Relaxed structures from a DFT study of these cases:
- an inhibitor layer of pinacolborane (bound by HBpin → BC6H12O2* + ½ H2) on bare Cu(111)
- a full inhibitor layer of pinacolborane (bound by HBpin → BC6H12O2* + ½ H2) on bare Cu(111)

They can include metastable forms and reference structures, such as a clean host or a free molecule. Learned potentials proposed many of the starting structures, and made any amorphous part.

A slab (B4C24Cu108H48O8), relaxed in r2SCAN+rVV10 with the first 54 atoms held:
192
Lattice="13.0813 0 0 -6.5407 11.3288 0 0 0 25" pbc="T T F"
Cu 2.907 0 6
Cu 7.267 0 6
Cu 11.628 0 6
Cu 0.727 1.259 6
Cu 5.087 1.259 6
Cu 9.448 1.259 6
Cu -1.454 2.518 6
Cu 2.907 2.518 6
Cu 7.267 2.518 6
Cu 0.727 3.776 6
Cu 5.087 3.776 6
Cu 9.448 3.776 6
Cu -1.454 5.035 6
Cu 2.907 5.035 6
Cu 7.267 5.035 6
Cu -3.634 6.294 6
Cu 0.727 6.294 6
Cu 5.087 6.294 6
Cu -1.454 7.553 6
Cu 2.907 7.553 6
Cu 7.267 7.553 6
Cu -3.634 8.811 6
Cu 0.727 8.811 6
Cu 5.087 8.811 6
Cu -5.814 10.07 6
Cu -1.453 10.07 6
Cu 2.907 10.07 6
Cu 1.454 0 8.056
Cu 5.814 0 8.056
Cu 10.174 0 8.056
Cu -0.727 1.259 8.056
Cu 3.634 1.259 8.056
Cu 7.994 1.259 8.056
Cu 1.454 2.518 8.056
Cu 5.814 2.518 8.056
Cu 10.174 2.518 8.056
Cu -0.727 3.776 8.056
Cu 3.634 3.776 8.056
Cu 7.994 3.776 8.056
Cu -2.907 5.035 8.056
Cu 1.454 5.035 8.056
Cu 5.814 5.035 8.056
Cu -0.727 6.294 8.056
Cu 3.634 6.294 8.056
Cu 7.994 6.294 8.056
Cu -2.907 7.553 8.056
Cu 1.454 7.553 8.056
Cu 5.814 7.553 8.056
Cu -5.087 8.811 8.056
Cu -0.727 8.811 8.056
Cu 3.634 8.811 8.056
Cu -2.907 10.07 8.056
Cu 1.454 10.07 8.056
Cu 5.814 10.07 8.056
Cu 4.361 -0.001 10.106
Cu 2.166 1.235 10.103
Cu 6.53 1.244 10.09
Cu 10.9 1.24 10.096
Cu -0.007 2.494 10.094
Cu 4.356 2.491 10.107
Cu 8.697 2.5 10.103
Cu 2.179 3.769 10.104
Cu 6.526 3.75 10.106
Cu 10.894 3.758 10.099
Cu -0.005 5.026 10.107
Cu 4.349 5.025 10.11
Cu 8.716 5.034 10.095
Cu -2.195 6.28 10.102
Cu 2.171 6.277 10.061
Cu 6.525 6.283 10.106
Cu -0.012 7.534 10.108
Cu 4.345 7.534 10.107
Cu 8.711 7.544 10.069
Cu -2.193 8.796 10.104
Cu 2.182 8.788 10.098
Cu 6.539 8.81 10.112
Cu -0.007 10.066 10.103
Cu 4.36 10.077 10.104
Cu 2.162 11.315 10.105
Cu 6.538 11.306 10.084
Cu -4.366 10.031 10.152
Cu 0.706 1.229 12.138
Cu 9.45 1.234 12.11
Cu 2.89 2.487 12.124
Cu 11.601 2.514 12.136
Cu 0.71 3.744 12.12
Cu 5.046 3.758 12.124
Cu 9.428 3.766 12.111
Cu -1.466 4.998 12.131
Cu 7.262 5.002 12.115
Cu 0.728 6.268 12.132
Cu 9.372 6.298 12.142
Cu -1.425 7.561 12.14
Cu 7.252 7.553 12.12
Cu 0.732 8.812 12.117
Cu 5.063 8.815 12.098
Cu -1.47 10.051 12.125
Cu 2.902 10.051 12.124
Cu -3.621 11.304 12.126
Cu 11.639 0.002 12.212
Cu 5.103 1.24 12.231
Cu 7.249 2.493 12.173
Cu 2.862 5.025 12.168
Cu 5.13 6.28 12.157
Cu 2.851 7.509 12.152
Cu 7.27 10.054 12.197
Cu 0.72 11.324 12.168
Cu -3.611 8.729 12.252
B 12.78 0.274 13.933
B 6.284 1.241 13.949
B 3.12 6.071 13.917
B -3.048 7.262 13.907
O -1.86 6.546 14.181
O 4.407 6.545 14.215
H 9.131 1.407 14.603
O 6.739 10.505 14.633
O 6.546 0.101 14.701
H 2.532 0.525 14.676
O -0.297 1.405 14.734
O 6.588 2.386 14.685
H 9.026 3.121 14.982
O 2.415 5.887 15.088
O -3.604 7.696 15.095
H 0.348 7.662 15.063
H 4.803 8.994 15.07
H -3.819 10.151 15.124
H 3.089 8.585 15.245
H -0.983 8.811 15.264
C 8.867 2.121 15.39
C -4.178 11.122 15.472
H 0.108 5.319 15.574
C -1.505 6.726 15.589
C 4.453 6.949 15.619
H 6.549 7.354 15.563
H 4.399 4.193 15.695
H 9.327 5.135 15.664
C -0.537 7.895 15.66
C 4.085 8.423 15.663
H 2.35 10.869 15.726
C 7.417 1.982 15.819
H 1.892 2.342 15.769
H -1.479 4.577 15.831
C -5.652 11.003 15.823
H 6.158 5.671 15.926
C 6.98 0.504 16.036
C 0.19 1.05 16.061
C -0.858 5.442 16.066
C 5.861 6.703 16.108
H 9.544 1.971 16.231
C 3.349 6.026 16.209
C -2.897 7.041 16.202
H 2.946 0.091 16.345
C 1.122 2.155 16.516
C 3.864 4.635 16.54
C 9.386 5.792 16.533
C 1.557 10.906 16.471
H 11.348 0.214 16.61
H 4.975 1.047 16.633
H 7.71 9.055 16.62
H 1.166 9.896 16.599
H 0.557 3.078 16.655
H 7.44 3.915 16.734
H -0.221 8.067 16.691
H 4.102 8.803 16.688
H 3.017 3.996 16.785
H 8.374 6.089 16.806
C 5.77 0.368 16.945
C 7.245 9.989 16.931
H -1.146 10.675 16.875
C 12.055 0.964 16.97
H 11.557 1.934 16.973
C 7.128 2.902 16.987
H -0.692 5.479 17.147
H 2.109 7.547 17.121
H -2.505 8.967 17.108
H 6.194 9.802 17.142
H 6.069 2.918 17.234
H 5.948 6.922 17.176
H 4.534 4.668 17.402
H 9.826 5.241 17.368
C 2.601 6.613 17.387
C -2.846 7.974 17.395
H 1.981 11.235 17.424
H 1.6 1.894 17.464
H 1.843 5.906 17.726
H -3.833 8.065 17.847
H -5.347 10.332 17.847
H 7.693 2.584 17.867
H 6.026 0.574 17.987
H 12.341 0.72 17.995
H 3.288 6.801 18.216
H -2.165 7.574 18.151

A slab (B3C18Cu108H36O6), relaxed in r2SCAN+rVV10 with the first 54 atoms held:
171
Lattice="13.0813 0 0 -6.5407 11.3288 0 0 0 25" pbc="T T F"
Cu 2.907 0 6
Cu 7.267 0 6
Cu 11.628 0 6
Cu 0.727 1.259 6
Cu 5.087 1.259 6
Cu 9.448 1.259 6
Cu -1.454 2.518 6
Cu 2.907 2.518 6
Cu 7.267 2.518 6
Cu 0.727 3.776 6
Cu 5.087 3.776 6
Cu 9.448 3.776 6
Cu -1.454 5.035 6
Cu 2.907 5.035 6
Cu 7.267 5.035 6
Cu -3.634 6.294 6
Cu 0.727 6.294 6
Cu 5.087 6.294 6
Cu -1.454 7.553 6
Cu 2.907 7.553 6
Cu 7.267 7.553 6
Cu -3.634 8.811 6
Cu 0.727 8.811 6
Cu 5.087 8.811 6
Cu -5.814 10.07 6
Cu -1.453 10.07 6
Cu 2.907 10.07 6
Cu 1.454 0 8.056
Cu 5.814 0 8.056
Cu 10.174 0 8.056
Cu -0.727 1.259 8.056
Cu 3.634 1.259 8.056
Cu 7.994 1.259 8.056
Cu 1.454 2.518 8.056
Cu 5.814 2.518 8.056
Cu 10.174 2.518 8.056
Cu -0.727 3.776 8.056
Cu 3.634 3.776 8.056
Cu 7.994 3.776 8.056
Cu -2.907 5.035 8.056
Cu 1.454 5.035 8.056
Cu 5.814 5.035 8.056
Cu -0.727 6.294 8.056
Cu 3.634 6.294 8.056
Cu 7.994 6.294 8.056
Cu -2.907 7.553 8.056
Cu 1.454 7.553 8.056
Cu 5.814 7.553 8.056
Cu -5.087 8.811 8.056
Cu -0.727 8.811 8.056
Cu 3.634 8.811 8.056
Cu -2.907 10.07 8.056
Cu 1.454 10.07 8.056
Cu 5.814 10.07 8.056
Cu 2.159 1.243 10.113
Cu 10.896 1.248 10.083
Cu 6.537 1.251 10.087
Cu -0.004 2.497 10.098
Cu 4.362 2.487 10.114
Cu 8.704 2.506 10.103
Cu 2.18 3.762 10.093
Cu 6.534 3.754 10.111
Cu 10.905 3.765 10.117
Cu -0.012 5.023 10.111
Cu 4.356 5.019 10.096
Cu 8.72 5.04 10.106
Cu -2.184 6.268 10.091
Cu 2.18 6.282 10.092
Cu 6.53 6.28 10.089
Cu -0.021 7.535 10.106
Cu 4.353 7.541 10.094
Cu 8.716 7.533 10.094
Cu -2.187 8.795 10.094
Cu 2.176 8.797 10.093
Cu 6.535 8.806 10.112
Cu -4.372 10.047 10.117
Cu -0.006 10.065 10.101
Cu 4.362 10.074 10.112
Cu -2.182 11.316 10.09
Cu 2.161 11.314 10.109
Cu 6.539 11.305 10.093
Cu 9.445 1.239 12.115
Cu 2.897 2.485 12.136
Cu 11.615 2.502 12.146
Cu 0.748 3.748 12.125
Cu 5.054 3.773 12.125
Cu 9.436 3.764 12.111
Cu 2.9 5.017 12.14
Cu 7.263 5.033 12.124
Cu 0.749 6.285 12.112
Cu 5.073 6.277 12.139
Cu 2.902 7.539 12.142
Cu 7.247 7.511 12.119
Cu -3.631 8.786 12.144
Cu 0.72 8.793 12.118
Cu 5.051 8.787 12.124
Cu -1.466 10.032 12.136
Cu 2.889 10.061 12.135
Cu -3.625 11.317 12.116
Cu 7.239 0.002 12.177
Cu 11.62 0.02 12.17
Cu 0.682 1.234 12.182
Cu 5.096 1.203 12.187
Cu 7.272 2.516 12.169
Cu -1.422 4.994 12.184
Cu -3.631 6.296 12.188
Cu -1.484 7.532 12.159
Cu 7.291 10.01 12.171
B 12.805 0.3 13.908
B 6.321 1.081 13.906
B -2.586 6.581 13.943
O 6.802 10.381 14.269
O 6.595 2.356 14.417
O -1.748 5.542 14.371
O 6.431 0.129 14.896
H 0.765 5.98 14.924
O -0.479 1.069 15.029
H 9.058 1.394 14.953
H 8.979 3.152 15.025
O -2.911 7.397 15.004
H -0.047 7.548 14.954
H -3.786 10.129 15.082
H 2.306 0.513 15.165
C 0.088 6.614 15.503
C 8.704 2.236 15.555
C -4.366 10.867 15.642
C 7.195 2.203 15.743
C -1.23 5.882 15.699
C -5.827 10.453 15.66
H 7.777 8.39 15.76
H 4.504 10.401 15.833
H -0.242 4.004 15.947
H 7.11 4.299 16.15
H 6.077 8.701 16.147
C 12.84 0.228 16.206
C 6.646 0.806 16.174
H 9.245 5.213 16.217
C -2.374 6.803 16.229
H 4.581 1.456 16.251
C 7.093 9.075 16.265
H 1.981 11.092 16.43
H 9.222 2.223 16.517
H -1.921 3.979 16.471
C -1.017 4.585 16.45
H 0.562 6.832 16.463
H 5.648 3.436 16.625
C 6.734 3.373 16.588
H -1.237 8.604 16.593
C 4.942 11.011 16.626
H -3.968 10.916 16.658
H 10.816 0.522 16.818
C 5.286 0.879 16.851
H 1.239 1.623 16.941
C 9.576 6.018 16.874
H -1.644 11.194 16.95
C 1.071 11.301 16.989
H 8.73 6.683 17.053
C -1.916 7.937 17.124
H 0.602 10.349 17.247
C 0.356 1.094 17.295
H 7.345 9.094 17.33
H -2.784 8.516 17.445
H -0.693 4.783 17.475
H 5.018 10.411 17.535
H -0.379 1.832 17.62
H 7.122 3.291 17.606
H 5.358 1.325 17.845
H -3.194 5.586 17.827
H 7.876 0.485 17.918
H -1.413 7.549 18.013
H 0.632 0.483 18.158
